Relaxed structures: Pnnm InS(100) on R-3c LaAlO3(10-14)

2 cells of InS(100) on 2 of LaAlO3(10-14), with [001] along [20-2-1]; the film is strained by +0.0% and −4.4% in the plane and +3.2% along its normal. The learned potential PET-MAD placed the film on the substrate, for up to three pairs of terminations. DFT then relaxed up to 6 Å on each side of the interface, with the rest of the substrate held and the rest of the film rigid, and the same atoms of each slab alone.

The interface (28 Al, 40 In, 28 La, 84 O and 40 S atoms), relaxed in r2SCAN+rVV10:
220
Lattice="0 7.5583 0 -10.6992 0 0 0 0 57.6" pbc="T T F"
O -6.368 3.742 6.729
O -1.018 3.742 6.729
O -6.383 7.544 6.773
O -1.034 7.544 6.773
O -8.215 1.871 7.637
O -2.865 1.871 7.637
La -5.407 1.87 7.73
La -0.058 1.87 7.73
O -8.096 5.635 7.696
La -5.431 5.641 7.694
O -2.747 5.635 7.696
La -0.081 5.641 7.694
Al -7.858 3.738 7.819
Al -2.508 3.738 7.819
Al -7.878 7.549 7.841
Al -2.529 7.549 7.841
O -9.45 7.492 8.918
O -4.1 7.492 8.918
O -9.392 3.794 8.995
O -4.043 3.794 8.995
O -6.765 3.668 9.245
O -1.415 3.668 9.245
O -6.826 0.053 9.312
O -1.476 0.053 9.312
Al -5.355 3.751 10.435
Al -0.006 3.751 10.435
La -8.053 5.626 10.433
O -5.439 5.645 10.416
La -2.703 5.626 10.433
O -0.089 5.645 10.416
Al -10.692 7.535 10.434
Al -5.343 7.535 10.434
O -10.573 1.863 10.455
La -8.053 1.879 10.48
O -5.223 1.863 10.455
La -2.703 1.879 10.48
O -9.265 7.44 11.676
O -3.915 7.44 11.676
O -6.688 3.67 11.79
O -1.338 3.67 11.79
O -9.368 3.849 11.779
O -4.018 3.849 11.779
O -6.576 0.06 11.897
O -1.226 0.06 11.897
O -8.175 1.868 13.11
La -5.35 1.868 13.11
O -2.825 1.868 13.11
La 0 1.868 13.11
Al -8.024 3.758 13.11
Al -2.675 3.758 13.11
O -7.874 5.647 13.11
La -5.35 5.647 13.11
O -2.524 5.647 13.11
La 0 5.647 13.11
Al -8.024 7.537 13.11
Al -2.675 7.537 13.11
O -6.612 3.655 14.37
O -1.262 3.655 14.37
O -9.437 7.434 14.37
O -4.087 7.434 14.37
O -6.762 0.089 14.52
O -1.413 0.089 14.52
O -9.287 3.868 14.52
O -3.937 3.868 14.52
O -10.549 1.875 15.78
La -8.024 1.875 15.78
O -5.199 1.875 15.78
La -2.675 1.875 15.78
Al -5.35 3.765 15.78
Al 0 3.765 15.78
La -8.024 5.654 15.78
O -5.5 5.654 15.78
La -2.675 5.654 15.78
O -0.15 5.654 15.78
Al -5.35 7.544 15.78
Al 0 7.544 15.78
O -6.762 3.662 17.04
O -1.413 3.662 17.04
O -9.287 7.441 17.04
O -3.937 7.441 17.04
O -6.612 0.096 17.19
O -1.262 0.096 17.19
O -9.437 3.875 17.19
O -4.087 3.875 17.19
O -8.175 1.882 18.45
La -5.35 1.882 18.45
O -2.825 1.882 18.45
La 0 1.882 18.45
Al -8.024 3.772 18.45
Al -2.675 3.772 18.45
O -7.874 5.662 18.45
La -5.35 5.662 18.45
O -2.524 5.662 18.45
La 0 5.662 18.45
Al -8.024 7.551 18.45
Al -2.675 7.551 18.45
O -6.58 3.683 19.661
O -1.257 3.671 19.724
O -6.693 0.094 19.768
O -1.371 0.096 19.833
O -9.393 7.452 19.776
O -4.02 7.46 19.774
O -9.283 3.873 19.884
O -3.912 3.866 19.88
La -8.009 1.866 21.109
O -5.209 1.89 21.097
La -2.714 1.894 21.098
Al -10.685 3.774 21.133
Al -5.352 3.781 21.115
O -5.437 5.664 21.095
La -2.732 5.687 21.131
Al -5.364 7.553 21.112
Al -0.004 7.552 21.132
O -10.566 1.885 21.157
La -8.003 5.671 21.153
O -0.137 5.662 21.166
O -6.818 3.687 22.239
O -6.756 0.052 22.307
O -1.382 3.692 22.412
O -1.324 0.098 22.469
O -4.027 7.513 22.506
O -9.487 3.843 22.647
O -4.084 3.876 22.575
O -9.432 7.469 22.579
Al -2.609 0.055 23.714
O -8.105 1.853 23.688
Al -2.625 3.787 23.709
O -7.934 5.637 23.683
La -10.664 1.868 23.755
La -5.424 1.882 23.81
O -2.914 1.925 23.789
Al -7.854 3.753 23.784
O -2.707 5.718 23.774
La -0.042 5.652 23.773
Al -7.838 7.532 23.801
La -5.417 5.671 23.91
O -6.268 0.008 24.816
O -6.277 3.746 24.771
O -1.501 0.174 25.137
O -1.506 3.859 25.128
S -9.258 3.602 25.74
S -9.269 7.351 25.723
In -1.594 0.936 27.075
In -1.588 4.678 27.065
In -9.588 1.687 27.354
In -9.594 5.469 27.377
S -7.067 1.605 27.675
S -7.065 5.388 27.682
S -3.155 2.868 27.796
S -3.138 6.642 27.777
In -6.717 3.495 29.226
In -6.71 7.281 29.227
S -9.184 3.41 30.012
S -9.18 7.184 30.012
In -4.13 3.196 30.106
In -4.117 6.973 30.084
S -3.426 1.318 31.626
S -3.428 5.106 31.628
In -9.381 1.52 31.655
In -9.379 5.299 31.661
S -6.923 1.478 32.283
S -6.921 5.257 32.283
In -1.216 1.476 32.76
In -1.216 5.255 32.76
In -6.565 3.361 33.92
In -6.565 7.141 33.92
S -1.575 3.36 34.423
S -1.575 7.139 34.423
S -9.012 3.376 34.575
S -9.012 7.155 34.575
In -4.021 3.373 35.075
In -4.021 7.152 35.075
In -9.372 1.482 36.237
In -9.372 5.261 36.237
S -3.663 1.486 36.736
S -3.663 5.265 36.736
S -6.923 1.469 36.888
S -6.923 5.248 36.888
In -1.216 1.476 37.392
In -1.216 5.255 37.392
In -6.565 3.361 38.552
In -6.565 7.141 38.552
S -1.575 3.36 39.055
S -1.575 7.139 39.055
S -9.012 3.376 39.208
S -9.012 7.155 39.208
In -4.021 3.373 39.707
In -4.021 7.152 39.707
In -9.372 1.482 40.869
In -9.372 5.261 40.869
S -3.663 1.486 41.368
S -3.663 5.265 41.368
S -6.923 1.469 41.52
S -6.923 5.248 41.52
In -1.216 1.476 42.024
In -1.216 5.255 42.024
In -6.565 3.361 43.184
In -6.565 7.141 43.184
S -1.575 3.36 43.688
S -1.575 7.139 43.688
S -9.012 3.376 43.84
S -9.012 7.155 43.84
In -4.005 3.363 44.275
In -4.005 7.142 44.275
In -9.518 1.487 45.461
In -9.518 5.266 45.461
S -3.718 1.474 45.958
S -3.718 5.253 45.958
S -7.217 1.5 46.55
S -7.217 5.279 46.55
In -1.28 1.477 46.825
In -1.28 5.256 46.825
In -5.872 3.394 47.6
In -5.872 7.173 47.6
S -1.477 3.367 48.436
S -1.477 7.146 48.436
In -3.788 3.372 49.573
In -3.788 7.151 49.573
S -4.042 1.484 51.005
S -4.042 5.264 51.005

The strained slab of Pnnm InS(100) alone (40 In and 40 S atoms), relaxed in r2SCAN+rVV10:
80
Lattice="0 7.5583 0 -10.6992 0 0 0 0 40.32" pbc="T T F"
S -9.239 3.355 7.094
S -9.466 7.135 7.138
In -9.123 1.468 8.544
In -9.121 5.242 8.542
S -6.818 1.463 9.696
S -6.818 5.247 9.697
In -0.546 1.503 10.475
In -0.545 5.207 10.473
S -2.186 3.355 11.054
In -6.658 3.355 11.296
In -6.573 7.134 11.29
S -1.707 7.133 11.701
S -9.101 3.355 12.196
S -8.982 7.134 12.199
In -4.176 3.354 12.622
In -4.074 7.133 12.605
In -9.341 1.451 13.861
In -9.341 5.257 13.861
S -3.608 1.478 14.242
S -3.608 5.229 14.242
S -6.906 1.466 14.5
S -6.906 5.24 14.5
In -1.2 1.465 14.984
In -1.2 5.244 14.984
In -6.548 3.35 16.143
In -6.548 7.13 16.143
S -1.559 3.349 16.647
S -1.559 7.128 16.647
S -8.996 3.365 16.799
S -8.996 7.144 16.799
In -4.005 3.362 17.299
In -4.005 7.141 17.299
In -9.355 1.471 18.461
In -9.355 5.25 18.461
S -3.647 1.475 18.96
S -3.647 5.254 18.96
S -6.907 1.458 19.112
S -6.907 5.237 19.112
In -1.2 1.465 19.616
In -1.2 5.244 19.616
In -6.548 3.35 20.776
In -6.548 7.13 20.776
S -1.559 3.349 21.279
S -1.559 7.128 21.279
S -8.996 3.365 21.431
S -8.996 7.144 21.431
In -4.005 3.362 21.931
In -4.005 7.141 21.931
In -9.355 1.471 23.093
In -9.355 5.25 23.093
S -3.647 1.475 23.592
S -3.647 5.254 23.592
S -6.907 1.458 23.744
S -6.907 5.237 23.744
In -1.2 1.465 24.248
In -1.2 5.244 24.248
In -6.548 3.35 25.408
In -6.548 7.13 25.408
S -1.559 3.349 25.911
S -1.559 7.128 25.911
S -8.996 3.365 26.063
S -8.996 7.144 26.063
In -3.989 3.352 26.498
In -3.989 7.131 26.498
In -9.501 1.476 27.685
In -9.501 5.255 27.685
S -3.702 1.463 28.181
S -3.702 5.242 28.181
S -7.201 1.489 28.773
S -7.201 5.268 28.773
In -1.263 1.466 29.049
In -1.263 5.245 29.049
In -5.856 3.383 29.824
In -5.856 7.162 29.824
S -1.461 3.356 30.66
S -1.461 7.135 30.66
In -3.771 3.361 31.797
In -3.771 7.14 31.797
S -4.025 1.473 33.229
S -4.025 5.253 33.229

The interface (28 Al, 40 In, 28 La, 84 O and 40 S atoms), relaxed in r2SCAN+rVV10:
220
Lattice="0 7.5583 0 -10.6992 0 0 0 0 60.48" pbc="T T F"
O -9.023 3.75 7.732
O -3.673 3.75 7.732
O -7.03 7.53 7.734
O -1.681 7.53 7.734
O -10.662 1.844 8.705
La -8.033 1.843 8.682
O -5.313 1.844 8.705
La -2.683 1.843 8.682
La -8.016 5.625 8.681
O -5.384 5.625 8.703
La -2.667 5.625 8.681
O -0.035 5.625 8.703
Al -10.488 3.741 8.823
Al -5.138 3.741 8.823
Al -5.562 7.52 8.824
Al -0.212 7.52 8.824
O -6.793 3.704 9.832
O -1.443 3.704 9.832
O -9.258 7.483 9.837
O -3.909 7.483 9.837
O -6.54 0.001 10.333
O -1.19 0.001 10.333
O -9.511 3.781 10.332
O -4.161 3.781 10.332
La -10.692 1.851 11.436
O -8.101 1.855 11.409
La -5.343 1.851 11.436
O -2.752 1.855 11.409
Al -8.023 3.744 11.415
Al -2.673 3.744 11.415
O -7.946 5.633 11.41
La -5.358 5.63 11.436
O -2.597 5.633 11.41
La -0.008 5.63 11.436
Al -8.027 7.523 11.416
Al -2.677 7.523 11.416
O -6.571 3.674 12.629
O -1.222 3.674 12.629
O -9.477 7.453 12.63
O -4.128 7.453 12.63
O -6.819 0.045 12.897
O -1.47 0.045 12.897
O -9.23 3.824 12.897
O -3.88 3.824 12.897
O -10.549 1.861 14.091
La -8.024 1.861 14.091
O -5.199 1.861 14.091
La -2.675 1.861 14.091
Al -5.35 3.75 14.091
Al 0 3.75 14.091
La -8.024 5.64 14.091
O -5.5 5.64 14.091
La -2.675 5.64 14.091
O -0.15 5.64 14.091
Al -5.35 7.53 14.091
Al 0 7.53 14.091
O -6.762 3.647 15.351
O -1.413 3.647 15.351
O -9.287 7.427 15.351
O -3.937 7.427 15.351
O -6.612 0.081 15.501
O -1.262 0.081 15.501
O -9.437 3.861 15.501
O -4.087 3.861 15.501
O -8.175 1.868 16.761
La -5.35 1.868 16.761
O -2.825 1.868 16.761
La 0 1.868 16.761
Al -8.024 3.758 16.761
Al -2.675 3.758 16.761
O -7.874 5.647 16.761
La -5.35 5.647 16.761
O -2.524 5.647 16.761
La 0 5.647 16.761
Al -8.024 7.537 16.761
Al -2.675 7.537 16.761
O -6.612 3.655 18.02
O -1.262 3.655 18.02
O -9.437 7.434 18.02
O -4.087 7.434 18.02
O -6.762 0.089 18.171
O -1.413 0.089 18.171
O -9.287 3.868 18.171
O -3.937 3.868 18.171
O -10.549 1.875 19.43
La -8.024 1.875 19.43
O -5.199 1.875 19.43
La -2.675 1.875 19.43
Al -5.35 3.765 19.43
Al 0 3.765 19.43
La -8.024 5.654 19.43
O -5.5 5.654 19.43
La -2.675 5.654 19.43
O -0.15 5.654 19.43
Al -5.35 7.544 19.43
Al 0 7.544 19.43
O -1.473 3.687 20.616
O -9.224 7.459 20.615
O -6.8 3.687 20.664
O -3.893 7.461 20.656
O -6.571 0.07 20.9
O -1.219 0.064 20.909
O -9.475 3.85 20.903
O -4.126 3.852 20.898
Al -2.694 0 22.139
O -8.131 1.89 22.113
La -5.332 1.89 22.132
O -2.767 1.878 22.121
La -0.007 1.885 22.065
Al -8.006 3.772 22.137
Al -2.677 3.763 22.098
La -10.697 5.662 22.06
O -7.927 5.657 22.14
La -5.363 5.661 22.126
O -2.573 5.669 22.13
Al -8.024 7.55 22.093
O -1.172 3.73 23.16
O -9.528 7.51 23.161
O -6.552 3.695 23.303
O -4.158 7.491 23.282
O -6.837 0.076 23.657
O -1.487 0.061 23.73
O -9.22 3.829 23.707
O -3.868 3.83 23.657
Al -0.15 3.761 24.636
Al -10.544 7.547 24.643
O -10.64 1.888 24.736
O -5.512 5.691 24.724
O -0.051 5.667 24.723
Al -5.232 0.003 24.754
La -8.084 1.832 24.779
O -5.234 1.888 24.774
Al -5.474 3.788 24.795
La -2.601 5.602 24.772
La -8.032 5.716 24.89
La -2.676 1.946 24.961
O -1.536 3.748 25.75
O -9.149 7.519 25.756
O -3.701 7.412 25.927
O -7.065 3.645 25.956
S -4.238 4.023 26.94
S -6.527 0.212 27.131
In -6.207 2.774 27.73
In -4.482 6.488 27.673
S -3.046 1.94 29.099
S -2.602 5.971 29.191
In -7.066 6.167 29.739
In -7.599 2.677 30.107
S -9.169 4.501 30.461
In -2.784 3.861 30.572
In -2.523 0.302 30.835
S -8.361 0.537 31.119
S -4.999 0.13 31.602
S -5.264 3.877 31.554
In -0.015 0.322 32.048
In -0.37 4.079 32.059
In -5.452 5.81 33.228
In -5.435 1.988 33.271
S -10.393 2.225 33.688
S -10.396 5.95 33.673
S -3 2.068 33.92
S -3.02 5.83 33.918
In -7.989 2.073 34.414
In -7.989 5.852 34.414
In -2.639 0.18 35.574
In -2.639 3.959 35.574
S -8.348 0.179 36.077
S -8.348 3.958 36.077
S -5.086 0.194 36.229
S -5.086 3.974 36.229
In -0.096 0.191 36.729
In -0.096 3.97 36.729
In -5.446 2.08 37.891
In -5.446 5.859 37.891
S -10.437 2.083 38.39
S -10.437 5.862 38.39
S -2.998 2.066 38.542
S -2.998 5.846 38.542
In -7.989 2.073 39.046
In -7.989 5.852 39.046
In -2.639 0.18 40.206
In -2.639 3.959 40.206
S -8.348 0.179 40.709
S -8.348 3.958 40.709
S -5.086 0.194 40.861
S -5.086 3.974 40.861
In -0.096 0.191 41.361
In -0.096 3.97 41.361
In -5.446 2.08 42.523
In -5.446 5.859 42.523
S -10.437 2.083 43.022
S -10.437 5.862 43.022
S -2.998 2.066 43.174
S -2.998 5.846 43.174
In -7.989 2.073 43.678
In -7.989 5.852 43.678
In -2.639 0.18 44.838
In -2.639 3.959 44.838
S -8.348 0.179 45.342
S -8.348 3.958 45.342
S -5.086 0.194 45.494
S -5.086 3.974 45.494
In -0.079 0.182 45.929
In -0.079 3.961 45.929
In -5.592 2.085 47.115
In -5.592 5.864 47.115
S -10.491 2.072 47.611
S -10.491 5.851 47.611
S -3.291 2.098 48.203
S -3.291 5.877 48.203
In -8.053 2.074 48.479
In -8.053 5.853 48.479
In -1.946 0.212 49.254
In -1.946 3.991 49.254
S -8.25 0.186 50.09
S -8.25 3.965 50.09
In -10.561 0.19 51.227
In -10.561 3.969 51.227
S -0.116 2.082 52.659
S -0.116 5.861 52.659

The interface (28 Al, 40 In, 28 La, 84 O and 40 S atoms), relaxed in r2SCAN+rVV10:
220
Lattice="0 7.5583 0 -10.6992 0 0 0 0 60.48" pbc="T T F"
O -7.047 3.746 7.725
O -1.698 3.746 7.725
O -9.006 7.523 7.722
O -3.656 7.523 7.722
O -10.644 1.879 8.686
La -8.034 1.887 8.689
O -5.295 1.879 8.686
La -2.684 1.887 8.689
La -8.015 5.663 8.689
O -5.403 5.656 8.688
La -2.665 5.663 8.689
O -0.053 5.656 8.688
Al -5.57 3.759 8.81
Al -0.221 3.759 8.81
Al -10.479 7.539 8.809
Al -5.129 7.539 8.809
O -6.769 0.034 9.867
O -1.42 0.034 9.867
O -9.282 3.813 9.872
O -3.932 3.813 9.872
O -6.559 3.696 10.299
O -1.21 3.696 10.299
O -9.491 7.476 10.298
O -4.142 7.476 10.298
La -10.697 1.863 11.438
O -8.128 1.865 11.416
La -5.348 1.863 11.438
O -2.779 1.865 11.416
Al -8.01 3.753 11.422
Al -2.66 3.753 11.422
O -7.919 5.645 11.414
La -5.352 5.641 11.439
O -2.57 5.645 11.414
La -0.003 5.641 11.439
Al -8.039 7.532 11.421
Al -2.69 7.532 11.421
O -6.644 0.058 12.711
O -1.294 0.058 12.711
O -9.403 3.838 12.713
O -4.054 3.838 12.713
O -6.74 3.661 12.821
O -1.391 3.661 12.821
O -9.307 7.439 12.823
O -3.958 7.439 12.823
O -10.549 1.861 14.096
La -8.024 1.861 14.096
O -5.199 1.861 14.096
La -2.675 1.861 14.096
Al -5.35 3.75 14.096
Al 0 3.75 14.096
La -8.024 5.64 14.096
O -5.5 5.64 14.096
La -2.675 5.64 14.096
O -0.15 5.64 14.096
Al -5.35 7.53 14.096
Al 0 7.53 14.096
O -6.762 3.647 15.356
O -1.413 3.647 15.356
O -9.287 7.427 15.356
O -3.937 7.427 15.356
O -6.612 0.081 15.506
O -1.262 0.081 15.506
O -9.437 3.861 15.506
O -4.087 3.861 15.506
O -8.175 1.868 16.766
La -5.35 1.868 16.766
O -2.825 1.868 16.766
La 0 1.868 16.766
Al -8.024 3.758 16.766
Al -2.675 3.758 16.766
O -7.874 5.647 16.766
La -5.35 5.647 16.766
O -2.524 5.647 16.766
La 0 5.647 16.766
Al -8.024 7.537 16.766
Al -2.675 7.537 16.766
O -6.612 3.655 18.026
O -1.262 3.655 18.026
O -9.437 7.434 18.026
O -4.087 7.434 18.026
O -6.762 0.089 18.176
O -1.413 0.089 18.176
O -9.287 3.868 18.176
O -3.937 3.868 18.176
O -10.549 1.875 19.436
La -8.024 1.875 19.436
O -5.199 1.875 19.436
La -2.675 1.875 19.436
Al -5.35 3.765 19.436
Al 0 3.765 19.436
La -8.024 5.654 19.436
O -5.5 5.654 19.436
La -2.675 5.654 19.436
O -0.15 5.654 19.436
Al -5.35 7.544 19.436
Al 0 7.544 19.436
O -1.387 0.085 20.706
O -9.309 3.872 20.704
O -3.981 3.865 20.75
O -6.712 0.08 20.757
O -6.657 3.67 20.816
O -1.298 3.674 20.834
O -9.396 7.445 20.828
O -4.04 7.447 20.815
O -8.158 1.863 22.113
La -5.337 1.872 22.141
O -2.79 1.876 22.13
La -0.013 1.879 22.074
Al -8.041 3.763 22.096
Al -2.712 3.756 22.145
O -2.547 5.642 22.13
La -10.692 5.659 22.068
O -7.904 5.655 22.148
La -5.357 5.659 22.134
Al -7.988 7.542 22.143
Al -2.659 7.55 22.1
O -1.199 0.044 23.21
O -9.502 3.821 23.21
O -4.13 3.843 23.333
O -6.58 0.08 23.351
O -6.807 3.657 23.623
O -3.899 7.46 23.623
O -1.458 3.683 23.702
O -9.248 7.473 23.68
Al -10.536 3.769 24.667
O -5.532 5.619 24.738
O -0.064 5.647 24.748
Al -0.157 7.554 24.66
O -10.627 1.867 24.76
La -8.085 1.923 24.778
O -5.215 1.864 24.785
Al -5.224 3.751 24.777
La -2.6 5.71 24.773
Al -5.484 7.525 24.811
La -8.033 5.594 24.887
La -2.676 1.807 24.957
O -1.545 0.014 25.775
O -9.139 3.8 25.782
O -3.683 3.907 25.949
O -7.079 0.117 25.974
S -4.244 7.293 26.942
S -6.513 3.54 27.124
In -6.204 0.99 27.747
In -4.47 4.826 27.687
S -3.042 1.815 29.118
S -2.595 5.346 29.21
In -7.06 5.15 29.75
In -7.591 1.085 30.121
S -9.156 6.814 30.481
In -2.777 7.454 30.591
In -2.519 3.454 30.851
S -8.357 3.227 31.135
S -4.995 3.624 31.618
S -5.258 7.439 31.571
In -0.011 3.432 32.065
In -0.362 7.234 32.075
In -5.448 5.504 33.244
In -5.431 1.767 33.289
S -10.39 1.529 33.707
S -10.393 5.363 33.689
S -2.996 1.687 33.935
S -3.016 5.483 33.934
In -7.985 1.685 34.43
In -7.985 5.465 34.43
In -2.635 3.571 35.589
In -2.635 7.35 35.589
S -8.345 3.57 36.093
S -8.345 7.349 36.093
S -5.083 3.586 36.245
S -5.083 7.365 36.245
In -0.092 3.583 36.744
In -0.092 7.362 36.744
In -5.442 1.692 37.906
In -5.442 5.471 37.906
S -10.433 1.695 38.405
S -10.433 5.474 38.405
S -2.994 1.679 38.558
S -2.994 5.458 38.558
In -7.985 1.685 39.062
In -7.985 5.465 39.062
In -2.635 3.571 40.221
In -2.635 7.35 40.221
S -8.345 3.57 40.725
S -8.345 7.349 40.725
S -5.083 3.586 40.877
S -5.083 7.365 40.877
In -0.092 3.583 41.377
In -0.092 7.362 41.377
In -5.442 1.692 42.539
In -5.442 5.471 42.539
S -10.433 1.695 43.037
S -10.433 5.474 43.037
S -2.994 1.679 43.19
S -2.994 5.458 43.19
In -7.985 1.685 43.694
In -7.985 5.465 43.694
In -2.635 3.571 44.853
In -2.635 7.35 44.853
S -8.345 3.57 45.357
S -8.345 7.349 45.357
S -5.083 3.586 45.509
S -5.083 7.365 45.509
In -0.075 3.573 45.944
In -0.075 7.352 45.944
In -5.588 1.697 47.13
In -5.588 5.476 47.13
S -10.488 1.684 47.627
S -10.488 5.463 47.627
S -3.288 1.71 48.219
S -3.288 5.489 48.219
In -8.049 1.687 48.495
In -8.049 5.466 48.495
In -1.943 3.604 49.269
In -1.943 7.383 49.269
S -8.247 3.577 50.105
S -8.247 7.356 50.105
In -10.557 3.582 51.242
In -10.557 7.361 51.242
S -0.112 1.694 52.675
S -0.112 5.473 52.675
